Relaxed point defects in ZnCdSb2 (P212121)

Each is one defect in a periodic cell, named by the atoms that it adds and removes. Nearby atoms may have rearranged, and its site needn't be the most stable one. Unless it was free, the lattice is the bulk crystal's, which may come from another functional.

One Cd vacancy (Cd11Sb24Zn12, charge -2), relaxed in r2SCAN+rVV10:
47
Lattice="6.3306 8.0226 0 6.3306 0 8.3169 6.3306 -8.0226 -8.3169" pbc="T T T"
Sb 7.205 -7.277 -7.335
Cd 9.117 -4.98 -5.603
Zn 12.986 -0.889 -5.165
Sb 10.388 0.306 -5.24
Sb 5.493 -3.287 -5.107
Sb 11.776 -3.318 -5.136
Sb 7.325 -4.572 -3.358
Sb 8.705 -0.799 -3.251
Sb 14.97 -0.734 -3.181
Cd 12.214 1.062 -3.188
Zn 9.838 -3.297 -3.125
Zn 3.536 -3.187 -3.136
Cd 6.252 1.005 -3.01
Cd 6.502 -2.999 -1.171
Cd 6.406 5.039 -1.187
Cd 12.787 -3.015 -1.143
Zn 9.184 0.813 -1.059
Sb 10.361 -4.828 -0.956
Zn 2.798 0.824 -0.993
Sb 10.318 3.278 -0.963
Sb 5.353 -0.496 -0.8
Sb 11.69 -0.468 -0.843
Zn 15.503 0.689 -0.848
Sb 17.912 -0.523 -0.661
Sb 14.989 -3.037 0.722
Sb 8.566 -3.521 0.788
Sb 8.513 4.58 0.769
Sb 7.209 0.759 0.94
Zn 12.639 -4.727 1.044
Sb 13.524 0.727 0.965
Zn 12.351 3.12 1.036
Zn 5.971 3.159 1.011
Cd 9.745 -1.045 1.171
Cd 3.393 -0.988 1.275
Cd 9.289 2.989 2.948
Cd 15.748 2.903 2.986
Zn 13.058 -0.891 3.092
Zn 6.635 -0.805 3.131
Sb 11.811 4.751 3.163
Sb 10.486 0.515 3.38
Sb 4.124 0.634 3.437
Sb 7.3 3.49 4.945
Sb 13.668 3.539 4.928
Sb 8.667 -0.758 5.127
Zn 9.837 4.865 5.168
Cd 6.172 0.984 5.501
Sb 10.266 3.288 7.374

One Zn vacancy (Cd12Sb24Zn11, charge -2), loosely relaxed in r2SCAN+rVV10:
47
Lattice="6.3306 8.0226 0 6.3306 0 8.3169 6.3306 -8.0226 -8.3169" pbc="T T T"
Sb 7.161 -7.277 -7.413
Cd 9.241 -4.941 -5.467
Zn 13.165 -1.006 -5.328
Sb 11.77 -3.312 -5.188
Sb 5.492 -3.294 -5.071
Sb 10.555 0.44 -4.972
Sb 7.364 -4.536 -3.329
Sb 14.97 -0.874 -3.33
Sb 8.732 -0.791 -3.19
Zn 3.525 -3.171 -3.109
Zn 9.917 -3.254 -3.034
Cd 12.654 0.927 -3.028
Cd 6.252 1.015 -2.966
Cd 6.497 -2.991 -1.154
Cd 6.476 5.029 -1.181
Cd 12.54 -3.044 -1.146
Zn 9.228 0.767 -1.005
Zn 2.792 0.853 -1.005
Sb 10.343 3.243 -0.968
Sb 10.307 -4.954 -0.934
Sb 5.364 -0.497 -0.775
Sb 11.726 -0.428 -0.737
Sb 14.833 -3.306 0.705
Sb 8.569 -3.524 0.789
Sb 8.545 4.539 0.771
Cd 15.846 -0.626 0.855
Zn 12.372 -4.803 1.017
Sb 7.224 0.752 0.952
Zn 5.983 3.141 1.001
Zn 12.325 3.205 1.048
Cd 3.346 -0.988 1.225
Cd 9.724 -1.045 1.244
Sb 13.422 0.781 1.162
Cd 9.29 2.951 2.943
Cd 15.707 2.914 2.976
Zn 13 -0.884 3.204
Zn 6.634 -0.776 3.15
Sb 11.831 4.776 3.194
Sb 4.105 0.606 3.384
Sb 10.454 0.498 3.472
Sb 13.675 3.525 4.933
Sb 7.303 3.589 4.949
Zn 9.872 4.791 5.108
Sb 8.609 -0.75 5.181
Cd 6.105 1.135 5.364
Sb 10.286 3.281 7.34
Sb 11.672 7.498 7.449

One Sb vacancy (Cd12Sb23Zn12, charge +1), relaxed in r2SCAN+rVV10:
47
Lattice="6.3306 8.0226 0 6.3306 0 8.3169 6.3306 -8.0226 -8.3169" pbc="T T T"
Sb 7.165 -7.251 -7.352
Cd 9.168 -5.122 -5.417
Sb 11.764 -3.258 -5.183
Zn 12.967 -0.827 -5.173
Sb 5.499 -3.323 -5.094
Sb 10.629 0.68 -4.681
Sb 7.357 -4.442 -3.284
Sb 15.019 -0.836 -3.272
Zn 9.897 -3.283 -3.19
Zn 3.53 -3.21 -3.137
Sb 8.798 -0.812 -3.143
Cd 6.357 0.948 -3.042
Cd 12.749 1.003 -2.54
Cd 12.924 -2.896 -1.158
Zn 15.482 0.846 -1.123
Cd 6.343 5.008 -1.131
Sb 10.378 -4.745 -0.963
Cd 6.402 -3.012 -1.014
Zn 2.76 0.813 -1.025
Zn 8.897 0.851 -1.019
Sb 10.302 3.165 -1.037
Sb 5.308 -0.47 -0.838
Sb 17.931 -0.497 -0.715
Sb 13.12 0.481 0.477
Sb 8.505 4.47 0.71
Sb 8.653 -3.317 0.751
Sb 14.904 -3.284 0.812
Zn 12.409 -4.8 1.024
Cd 10.109 -0.916 1.038
Sb 7.107 0.748 0.982
Zn 12.242 2.961 1.047
Zn 5.909 3.13 1.052
Cd 3.318 -1.091 1.174
Cd 15.853 -0.617 1.347
Cd 9.252 2.993 2.941
Cd 15.613 3.042 2.929
Zn 13.041 -0.937 3.014
Zn 6.72 -0.94 3.086
Sb 11.827 4.66 3.143
Sb 4.182 0.492 3.32
Sb 10.509 0.566 3.407
Sb 7.243 3.55 4.917
Sb 13.656 3.546 4.984
Sb 8.683 -0.783 5.089
Zn 9.858 4.765 5.149
Cd 6.17 1.008 5.389
Sb 10.237 3.262 7.368

One Sb vacancy (Cd12Sb23Zn12, charge -1), relaxed in r2SCAN+rVV10:
47
Lattice="6.3306 8.0226 0 6.3306 0 8.3169 6.3306 -8.0226 -8.3169" pbc="T T T"
Sb 7.213 -7.181 -7.389
Cd 8.943 -5.293 -5.736
Zn 13.076 -1.088 -5.349
Sb 11.717 -3.426 -5.152
Sb 5.375 -3.33 -5.113
Sb 10.421 0.444 -5.135
Sb 7.251 -4.585 -3.409
Sb 8.637 -0.856 -3.352
Zn 9.736 -3.398 -3.283
Zn 3.41 -3.255 -3.185
Sb 15.068 -0.846 -3.166
Cd 12.528 0.845 -3.195
Cd 6.177 0.978 -3.01
Cd 6.351 -3.106 -1.164
Cd 12.807 -3.047 -1.167
Sb 10.312 -4.942 -1.069
Zn 9.073 0.768 -1.141
Zn 2.84 0.816 -1.043
Sb 10.148 3.267 -0.976
Sb 11.561 -0.544 -0.901
Zn 15.253 0.71 -0.943
Sb 5.246 -0.557 -0.77
Cd 17.233 -0.929 0.584
Sb 8.332 4.779 0.63
Sb 8.496 -3.645 0.696
Sb 15.015 -3.096 0.746
Sb 13.36 0.685 0.923
Sb 7.138 0.76 0.886
Zn 6.022 3.233 0.864
Zn 12.401 -4.744 1.029
Zn 12.17 3.064 1.008
Cd 9.566 -1.122 1.141
Cd 3.412 -0.862 1.524
Cd 9.117 2.988 2.728
Cd 15.425 2.888 3.009
Zn 12.941 -0.951 3.057
Zn 6.558 -0.82 3.1
Sb 11.71 4.715 3.099
Sb 10.399 0.517 3.309
Sb 4.344 0.746 3.8
Sb 7.284 3.386 4.94
Sb 13.475 3.597 5.026
Sb 8.594 -0.814 5.065
Zn 9.764 4.687 5.077
Cd 6.309 0.846 6.167
Cd 12.366 5.632 6.925
Sb 10.287 3.29 7.368

One Sb vacancy (Cd12Sb23Zn12, charge -3), relaxed in r2SCAN+rVV10:
47
Lattice="6.3306 8.0226 0 6.3306 0 8.3169 6.3306 -8.0226 -8.3169" pbc="T T T"
Sb 7.207 -7.223 -7.371
Cd 9.805 -0.838 -6.802
Cd 9.171 -4.942 -5.566
Sb 5.394 -3.393 -5.168
Sb 11.771 -3.241 -5.178
Zn 12.965 -0.754 -5.112
Sb 10.654 0.717 -4.554
Sb 7.257 -4.715 -3.388
Zn 3.489 -3.442 -3.237
Zn 9.74 -3.325 -3.228
Sb 15.033 -0.711 -3.21
Sb 8.71 -0.846 -3.129
Cd 6.186 0.942 -3.121
Cd 12.57 0.717 -2.096
Cd 12.364 -2.182 -1.317
Cd 6.539 -3.043 -1.202
Zn 2.806 0.781 -1.065
Cd 6.39 4.97 -1.131
Sb 10.409 2.962 -1.032
Sb 10.358 -4.675 -0.929
Zn 15.525 0.869 -0.949
Sb 5.311 -0.524 -0.843
Sb 17.993 -0.488 -0.764
Zn 9.055 0.565 -0.822
Sb 14.704 -3.185 0.597
Sb 8.576 4.411 0.667
Sb 8.658 -3.127 0.765
Cd 10.866 -1.038 0.84
Zn 12.413 -4.734 0.881
Sb 7.105 0.683 1.008
Sb 13.543 0.8 0.992
Zn 12.434 3.255 0.986
Zn 5.994 3.117 1.077
Cd 3.301 -1.067 1.185
Cd 15.232 2.684 2.585
Zn 13.077 -1.018 3.035
Cd 9.074 2.964 3.045
Zn 6.683 -0.951 3.106
Sb 11.737 4.711 3.198
Sb 10.417 0.539 3.304
Sb 4.154 0.611 3.325
Sb 13.629 3.488 4.927
Sb 8.677 -0.861 5.056
Sb 7.185 3.695 5.113
Zn 9.779 4.82 5.154
Cd 6.253 1.046 5.308
Sb 10.221 3.297 7.365

One Sb vacancy (Cd12Sb23Zn12, charge -2, atomic moments summing to 0.5 μB), relaxed in r2SCAN+rVV10:
47
Lattice="6.3306 8.0226 0 6.3306 0 8.3169 6.3306 -8.0226 -8.3169" pbc="T T T"
Sb 7.193 -7.228 -7.38
Cd 9.792 -0.834 -6.789
Cd 9.169 -4.975 -5.549
Sb 11.759 -3.262 -5.175
Sb 5.414 -3.4 -5.146
Zn 12.951 -0.776 -5.136
Sb 10.674 0.736 -4.524
Sb 7.277 -4.693 -3.366
Zn 3.465 -3.415 -3.259
Zn 9.755 -3.322 -3.209
Sb 15.012 -0.739 -3.213
Sb 8.738 -0.834 -3.13
Cd 6.219 0.908 -3.132
Cd 12.59 0.741 -2.099
Cd 12.392 -2.261 -1.325
Cd 6.545 -3.039 -1.174
Zn 2.799 0.794 -1.084
Cd 6.39 4.965 -1.125
Zn 15.515 0.868 -0.982
Sb 10.373 3.042 -1.031
Sb 10.344 -4.69 -0.923
Sb 5.298 -0.53 -0.85
Zn 9.018 0.645 -0.864
Sb 17.971 -0.501 -0.751
Sb 14.709 -3.203 0.637
Sb 8.555 4.41 0.703
Sb 8.692 -3.1 0.777
Cd 10.898 -0.993 0.766
Zn 12.406 -4.744 0.881
Sb 7.096 0.687 0.985
Sb 13.563 0.843 0.983
Zn 12.408 3.274 1.022
Zn 5.953 3.099 1.067
Cd 3.294 -1.082 1.18
Cd 15.275 2.721 2.605
Zn 13.077 -1.03 3.015
Zn 6.678 -0.946 3.102
Cd 9.1 2.946 3.051
Sb 11.739 4.714 3.216
Sb 10.438 0.513 3.273
Sb 4.146 0.576 3.329
Sb 13.62 3.48 4.937
Sb 8.683 -0.848 5.037
Sb 7.184 3.666 5.094
Zn 9.78 4.812 5.16
Cd 6.25 1.026 5.325
Sb 10.215 3.297 7.374

One interstitial Cd atom (Cd13Sb24Zn12, charge +2), loosely relaxed in r2SCAN+rVV10:
49
Lattice="6.3306 8.0226 0 6.3306 0 8.3169 6.3306 -8.0226 -8.3169" pbc="T T T"
Sb 7.151 -7.39 -7.443
Cd 8.767 -5.294 -5.89
Sb 11.839 -3.304 -5.47
Zn 13.098 -0.962 -5.292
Sb 5.444 -3.324 -5.223
Sb 10.473 0.413 -4.944
Sb 7.244 -4.597 -3.46
Cd 10.194 -4.463 -3.53
Zn 3.504 -3.241 -3.27
Sb 15.038 -0.853 -3.319
Sb 8.534 -0.639 -3.217
Cd 12.569 0.902 -3.043
Cd 6.108 1.186 -2.964
Zn 9.519 -2.498 -1.634
Cd 12.612 -3.019 -1.356
Cd 6.348 -3.012 -1.336
Cd 6.407 5.037 -1.301
Zn 2.772 0.75 -1.082
Zn 9.062 0.9 -1.054
Sb 10.287 3.253 -1.104
Zn 15.245 0.561 -1.037
Sb 5.336 -0.505 -0.86
Sb 10.326 -5.123 -0.758
Sb 11.575 -0.484 -0.833
Sb 14.79 -3.396 0.456
Sb 8.504 4.597 0.604
Sb 8.417 -3.494 0.682
Zn 5.958 3.115 0.794
Sb 7.161 0.748 0.902
Zn 12.237 3.106 0.877
Zn 12.429 -4.887 1.009
Sb 13.443 0.682 0.973
Cd 16.076 -1.094 1.202
Cd 3.431 -1.013 1.2
Cd 9.62 -1.007 1.232
Cd 9.249 2.9 2.684
Cd 15.641 2.878 2.891
Sb 11.751 4.762 2.988
Zn 6.667 -0.855 3.061
Zn 12.909 -0.908 3.107
Sb 10.452 0.513 3.4
Sb 4.147 0.678 3.391
Sb 7.332 3.616 4.753
Sb 13.603 3.605 4.771
Zn 9.887 4.714 4.965
Sb 8.635 -0.825 5.063
Cd 6.307 1.103 5.305
Sb 10.273 3.182 7.157
Sb 11.593 7.52 7.388

One interstitial Cd atom (Cd13Sb24Zn12, charge -4), relaxed in r2SCAN+rVV10:
49
Lattice="6.3306 8.0226 0 6.3306 0 8.3169 6.3306 -8.0226 -8.3169" pbc="T T T"
Sb 7.133 -7.231 -7.398
Sb 8.347 -3.204 -6.661
Sb 11.787 -3.23 -5.112
Zn 13.013 -0.782 -5.127
Sb 10.377 0.454 -5.022
Cd 9.879 -5.212 -3.749
Sb 7.109 -4.601 -3.498
Zn 3.378 -3.313 -3.26
Sb 8.522 -0.763 -3.241
Sb 14.762 -0.751 -3.018
Zn 10.301 -2.678 -2.785
Cd 12.077 1.121 -2.819
Cd 5.674 1.259 -2.795
Cd 6.46 -3.038 -1.352
Cd 6.461 5.003 -1.27
Zn 9.095 0.695 -1.052
Zn 2.748 0.848 -1.12
Zn 15.28 1.097 -1.136
Sb 10.325 3.108 -1.146
Cd 13.959 -2.854 -1.041
Sb 11.749 -0.974 -1.005
Sb 10.326 -4.642 -0.844
Sb 5.328 -0.604 -0.719
Sb 8.497 4.363 0.669
Zn 12.468 -4.655 0.809
Sb 8.295 -3.35 0.797
Cd 15.97 -0.911 0.908
Sb 13.37 0.689 0.893
Zn 12.233 3.128 0.859
Zn 6.029 3.202 0.917
Cd 9.774 -0.982 1.02
Sb 7.174 0.738 0.974
Cd 3.145 -1.134 1.084
Cd 3.51 2.428 1.422
Cd 15.439 2.847 2.745
Zn 13.166 -1.17 2.974
Cd 9.243 2.95 2.994
Sb 11.821 4.715 3.023
Sb 11.535 -3.365 3.093
Zn 6.698 -0.878 3.081
Sb 4.129 0.354 3.251
Sb 10.422 0.472 3.32
Sb 13.604 3.438 4.841
Zn 9.867 5.005 4.914
Sb 7.315 3.556 4.96
Sb 8.601 -0.809 5.091
Cd 6.119 1.097 5.24
Sb 10.355 3.24 6.979
Sb 11.675 7.524 7.413

One interstitial Zn atom (Cd12Sb24Zn13, charge +2), relaxed in r2SCAN+rVV10:
49
Lattice="6.3306 8.0226 0 6.3306 0 8.3169 6.3306 -8.0226 -8.3169" pbc="T T T"
Sb 7.237 -7.201 -7.349
Cd 9.119 -5.131 -5.503
Sb 11.679 -3.414 -5.156
Sb 5.475 -3.248 -5.16
Zn 13.013 -0.668 -4.926
Sb 10.488 0.5 -4.896
Sb 7.31 -4.488 -3.405
Zn 3.544 -3.213 -3.215
Sb 8.668 -0.763 -3.163
Zn 9.776 -3.186 -3.103
Sb 15.008 -0.79 -3.113
Cd 6.187 1.071 -2.975
Cd 12.423 1.143 -2.801
Cd 6.406 4.995 -1.355
Cd 6.405 -2.979 -1.225
Cd 12.708 -2.979 -1.223
Sb 10.304 3.236 -1.058
Sb 10.297 -4.816 -1.023
Zn 2.856 0.732 -0.978
Zn 9.137 0.79 -0.96
Zn 15.303 0.852 -0.978
Sb 5.377 -0.476 -0.79
Sb 17.955 -0.455 -0.791
Sb 11.634 -0.506 -0.713
Sb 8.484 -3.513 0.708
Sb 14.818 -3.459 0.686
Sb 8.59 4.525 0.764
Zn 5.922 3.099 0.948
Zn 12.236 -4.808 0.993
Sb 7.196 0.761 0.986
Sb 13.449 0.786 1.027
Zn 12.268 3.195 0.971
Cd 15.931 -0.989 1.231
Zn 6.409 6.119 1.208
Cd 3.561 -1.088 1.303
Cd 9.654 -1.082 1.275
Cd 15.706 2.974 2.847
Cd 9.325 2.94 2.921
Zn 6.72 -0.879 3.118
Sb 11.823 4.75 3.146
Zn 13.019 -0.836 3.191
Sb 10.464 0.5 3.427
Sb 4.12 0.562 3.481
Sb 13.705 3.509 4.86
Sb 7.358 3.616 4.899
Zn 9.935 4.82 5.13
Sb 8.679 -0.805 5.165
Cd 6.33 1.064 5.246
Sb 10.289 3.207 7.289

One interstitial Zn atom (Cd12Sb24Zn13, charge -2), loosely relaxed in r2SCAN+rVV10:
49
Lattice="6.3306 8.0226 0 6.3306 0 8.3169 6.3306 -8.0226 -8.3169" pbc="T T T"
Sb 7.139 -7.206 -7.26
Cd 10.424 -1.3 -6.723
Cd 9.037 -5.053 -5.57
Zn 7.246 -1.228 -5.387
Zn 13.109 -1.004 -5.165
Sb 11.766 -3.414 -5.07
Sb 5.384 -3.218 -4.981
Sb 10.502 0.632 -4.771
Sb 7.329 -4.483 -3.317
Cd 6.119 0.916 -3.214
Zn 3.421 -3.271 -3.118
Zn 9.857 -3.292 -3.14
Sb 8.722 -0.817 -3.111
Sb 15.059 -0.731 -3.143
Cd 12.611 1.015 -2.924
Cd 6.376 -3.007 -1.129
Cd 12.579 -3.033 -1.083
Cd 6.369 4.908 -1.086
Sb 10.255 -4.858 -0.913
Sb 5.306 -0.505 -0.889
Zn 9.159 0.773 -0.924
Sb 10.306 3.212 -0.935
Zn 15.464 0.657 -0.776
Sb 11.666 -0.462 -0.739
Zn 4.246 4.195 0.46
Sb 8.602 4.746 0.728
Sb 8.46 -3.494 0.789
Sb 7.163 0.651 0.907
Sb 14.507 -2.993 1.045
Zn 12.281 3.088 1.003
Sb 13.508 0.754 1.06
Zn 6.405 3.158 1.117
Zn 12.139 -4.828 1.162
Cd 3.457 -0.815 1.202
Cd 9.74 -1.1 1.268
Cd 9.068 3.045 2.886
Cd 15.587 3.022 2.966
Zn 6.623 -0.905 3.085
Sb 11.816 4.691 3.124
Sb 10.271 0.599 3.353
Sb 4.135 0.681 3.44
Sb 13.605 3.47 4.973
Zn 9.958 4.966 5.012
Sb 8.549 -0.829 5.09
Sb 7.531 3.566 5.242
Cd 6.173 1.155 5.34
Sb 10.243 2.865 6.596
Zn 8.631 0.892 7.16
Sb 11.657 7.531 7.486

One interstitial Zn atom (Cd12Sb24Zn13, charge -4), loosely relaxed in r2SCAN+rVV10:
49
Lattice="6.3306 8.0226 0 6.3306 0 8.3169 6.3306 -8.0226 -8.3169" pbc="T T T"
Sb 7.401 -7.232 -7.197
Cd 9.585 -1.261 -6.603
Cd 9.017 -5.369 -5.778
Sb 11.667 -3.317 -5.292
Zn 13.09 -0.995 -5.299
Zn 7.284 -1.066 -5.177
Sb 5.545 -3.139 -5.137
Sb 10.575 0.595 -4.694
Sb 7.45 -4.547 -3.465
Zn 9.851 -3.204 -3.304
Sb 15.006 -1.003 -3.337
Zn 3.643 -3.201 -3.142
Cd 6.191 1.079 -2.985
Cd 12.776 0.957 -2.927
Sb 8.532 -0.831 -2.751
Cd 6.791 -2.842 -1.34
Cd 12.585 -2.99 -1.227
Zn 15.194 0.709 -1.117
Cd 6.306 5.036 -1.085
Sb 10.234 -4.862 -0.961
Zn 2.786 0.614 -0.914
Zn 9.148 0.982 -0.918
Sb 10.352 3.368 -0.907
Sb 5.355 -0.555 -0.769
Sb 17.537 -0.628 -0.823
Sb 11.627 -0.439 -0.724
Sb 14.908 -3.473 0.405
Sb 8.5 4.731 0.743
Sb 8.537 -3.509 0.857
Zn 5.845 3.072 0.925
Zn 12.374 3.209 0.922
Sb 7.164 0.72 1.037
Sb 13.512 0.784 0.992
Zn 12.492 -4.704 1.052
Zn 17.332 1.272 1.062
Cd 9.741 -1.062 1.311
Cd 3.569 -0.944 1.422
Cd 9.006 2.864 2.745
Cd 15.749 3.042 3.085
Sb 11.825 4.667 3.135
Zn 6.587 -0.867 3.285
Sb 10.474 0.612 3.411
Sb 4.315 0.584 3.665
Sb 7.198 3.54 4.872
Sb 13.66 3.608 5.003
Zn 9.849 4.591 4.995
Sb 8.722 -0.808 5.114
Cd 6.37 0.997 5.751
Sb 10.374 2.985 7.064

One interstitial Zn atom (Cd12Sb24Zn13, charge -1, atomic moments summing to 0.5 μB), loosely relaxed in r2SCAN+rVV10:
49
Lattice="6.3306 8.0226 0 6.3306 0 8.3169 6.3306 -8.0226 -8.3169" pbc="T T T"
Sb 7.111 -7.217 -7.288
Cd 10.416 -1.299 -6.752
Cd 8.999 -5.063 -5.566
Zn 7.235 -1.216 -5.368
Zn 13.063 -0.974 -5.152
Sb 11.776 -3.42 -5.061
Sb 5.361 -3.209 -4.99
Sb 10.498 0.613 -4.772
Sb 7.306 -4.481 -3.325
Sb 15.03 -0.732 -3.173
Cd 6.152 0.881 -3.249
Zn 3.396 -3.262 -3.121
Zn 9.846 -3.3 -3.121
Sb 8.738 -0.829 -3.104
Cd 12.584 1.033 -2.908
Cd 6.372 -3.026 -1.118
Cd 12.566 -3.021 -1.081
Cd 6.384 4.898 -1.103
Sb 10.273 -4.885 -0.938
Sb 5.333 -0.51 -0.905
Zn 9.175 0.773 -0.916
Sb 10.27 3.234 -0.932
Zn 15.456 0.645 -0.786
Sb 11.663 -0.452 -0.727
Zn 4.225 4.139 0.532
Sb 8.583 4.761 0.738
Sb 8.486 -3.521 0.761
Sb 7.182 0.632 0.901
Zn 12.271 3.095 1.01
Sb 14.491 -2.979 1.066
Cd 3.451 -0.771 1.145
Sb 13.509 0.763 1.061
Zn 12.12 -4.838 1.173
Zn 6.453 3.121 1.217
Cd 9.746 -1.123 1.279
Cd 9.11 3.058 2.891
Cd 15.588 3.002 2.952
Zn 6.637 -0.879 3.09
Sb 11.831 4.721 3.123
Sb 10.278 0.599 3.349
Sb 4.112 0.683 3.433
Sb 13.606 3.45 4.952
Zn 9.976 4.988 5.021
Sb 8.549 -0.8 5.095
Cd 6.173 1.166 5.314
Sb 7.557 3.583 5.259
Sb 10.311 2.88 6.602
Zn 8.653 0.92 7.163
Sb 11.658 7.504 7.458

One interstitial Sb atom (Cd12Sb25Zn12, charge +1), loosely relaxed in r2SCAN+rVV10:
49
Lattice="6.3306 8.0226 0 6.3306 0 8.3169 6.3306 -8.0226 -8.3169" pbc="T T T"
Sb 7.151 -7.335 -7.332
Sb 5.372 -3.304 -5.125
Zn 12.988 -0.712 -5.073
Cd 9.273 -4.841 -4.982
Sb 11.785 -3.105 -4.965
Sb 10.485 0.665 -4.82
Sb 7.205 -4.291 -3.218
Zn 3.45 -3.293 -3.184
Sb 8.695 -0.755 -3.169
Cd 6.265 0.945 -3.194
Sb 14.9 -0.549 -3.146
Zn 10 -3.066 -2.873
Cd 12.438 1.253 -2.814
Cd 12.936 -3.098 -1.113
Cd 6.274 -2.925 -0.999
Zn 9.142 0.743 -0.973
Sb 10.263 3.193 -0.969
Cd 6.001 4.776 -0.971
Sb 10.34 -4.811 -0.881
Zn 2.765 0.657 -0.92
Zn 15.516 0.805 -0.901
Sb 11.716 -0.615 -0.848
Sb 5.37 -0.355 -0.799
Sb 4.046 2.833 0.371
Sb 8.489 4.762 0.575
Sb 8.472 -3.465 0.752
Sb 13.492 0.715 0.945
Sb 7.28 0.71 1.011
Zn 12.274 3.096 1.013
Zn 12.318 -4.925 1.1
Sb 14.73 -3.339 1.06
Cd 9.825 -1.121 1.194
Cd 3.575 -1.003 1.378
Cd 16.123 -0.972 1.353
Zn 6.488 3.228 1.537
Cd 9.216 3.032 2.701
Cd 15.388 2.934 2.897
Zn 13.123 -1.007 3.028
Zn 6.746 -0.892 3.096
Sb 11.799 4.777 3.07
Sb 10.409 0.549 3.294
Sb 4.123 0.684 3.499
Zn 9.782 5.222 4.927
Sb 7.341 3.463 4.959
Sb 13.543 3.594 5.021
Sb 8.707 -0.788 5.104
Cd 6.251 0.914 5.357
Sb 10.299 2.918 5.931
Sb 11.631 7.45 7.547

One interstitial Sb atom (Cd12Sb25Zn12, charge +3), relaxed in r2SCAN+rVV10:
49
Lattice="6.3306 8.0226 0 6.3306 0 8.3169 6.3306 -8.0226 -8.3169" pbc="T T T"
Sb 7.15 -7.247 -7.338
Cd 9.293 -4.923 -5.404
Sb 5.476 -3.238 -5.242
Zn 13.04 -0.721 -5.101
Sb 10.459 0.403 -4.971
Sb 11.819 -3.142 -4.707
Sb 7.237 -4.489 -3.435
Zn 3.594 -3.252 -3.253
Sb 8.601 -0.742 -3.177
Sb 14.975 -0.693 -3.197
Zn 9.624 -3.2 -3.048
Cd 6.117 1.058 -2.893
Cd 12.403 1.086 -2.915
Cd 12.533 -3.036 -1.382
Cd 6.39 -2.9 -1.283
Sb 10.196 -4.851 -1.014
Zn 9.118 0.794 -0.997
Zn 15.235 0.836 -1.026
Sb 10.245 3.225 -1.035
Zn 2.716 0.656 -0.942
Sb 11.594 -0.52 -0.777
Sb 5.296 -0.435 -0.693
Sb 17.855 -0.367 -0.716
Sb 14.724 -3.581 0.615
Sb 8.419 4.652 0.641
Sb 8.429 -3.528 0.736
Sb 5.364 4.827 0.692
Zn 12.247 3.228 0.855
Zn 12.165 -4.889 0.953
Sb 7.249 0.676 1.011
Sb 13.378 0.794 0.963
Cd 15.662 -1.036 1.217
Cd 9.673 -1.109 1.262
Cd 3.405 -1.058 1.386
Zn 6.83 2.872 2.352
Cd 15.752 2.911 2.806
Cd 9.528 3.107 2.804
Zn 6.745 -0.895 3.101
Sb 11.877 4.753 3.124
Zn 12.977 -0.791 3.177
Sb 4.136 0.644 3.429
Sb 10.508 0.56 3.373
Sb 13.751 3.412 4.832
Sb 8.767 -0.81 5.122
Sb 7.641 3.349 5.067
Zn 9.966 5.032 5.072
Cd 6.271 0.91 5.273
Cd 12.841 5.502 6.333
Sb 10.112 3.192 7.029

One interstitial Sb atom (Cd12Sb25Zn12, charge -1), loosely relaxed in r2SCAN+rVV10:
49
Lattice="6.3306 8.0226 0 6.3306 0 8.3169 6.3306 -8.0226 -8.3169" pbc="T T T"
Sb 7.114 -7.288 -7.443
Cd 9.931 -1.134 -7.062
Cd 8.574 -4.796 -5.798
Sb 11.631 -3.232 -5.395
Zn 13.076 -0.93 -5.257
Sb 5.407 -3.263 -5.239
Sb 10.539 0.577 -4.957
Sb 7.247 -4.486 -3.409
Zn 9.79 -3.305 -3.346
Zn 3.578 -3.322 -3.217
Sb 8.736 -0.791 -3.247
Sb 15.104 -0.751 -3.222
Cd 12.67 0.943 -3.066
Cd 6.354 1.056 -2.955
Cd 12.434 -2.907 -1.429
Cd 6.173 4.964 -1.264
Cd 6.357 -3.066 -1.184
Sb 10.196 -4.812 -1.103
Zn 9.101 0.712 -0.974
Sb 10.285 3.18 -1.015
Sb 5.455 -0.535 -0.867
Zn 15.393 0.73 -0.851
Sb 11.626 -0.379 -0.8
Zn 2.995 0.356 -0.72
Sb 14.712 -3.21 0.251
Sb 8.418 4.572 0.573
Sb 8.512 -3.398 0.684
Zn 12.338 -4.777 0.839
Zn 5.923 3.108 0.875
Sb 7.195 0.707 1.013
Sb 13.475 0.766 1.025
Zn 12.271 3.165 0.989
Cd 9.734 -0.995 1.328
Sb 4.016 1.298 1.836
Cd 9.546 6.671 2.02
Cd 9.221 2.911 2.684
Cd 15.563 2.955 2.787
Sb 11.83 4.84 3.053
Zn 13.025 -0.866 3.156
Zn 6.555 -0.668 3.457
Sb 10.51 0.584 3.495
Sb 4.705 0.993 4.536
Sb 7.339 3.85 4.718
Sb 13.667 3.597 4.869
Zn 9.912 4.767 4.937
Sb 8.749 -0.899 5.124
Cd 7.286 1.438 6.087
Sb 10.15 3.146 7.088
Sb 11.599 7.565 7.339
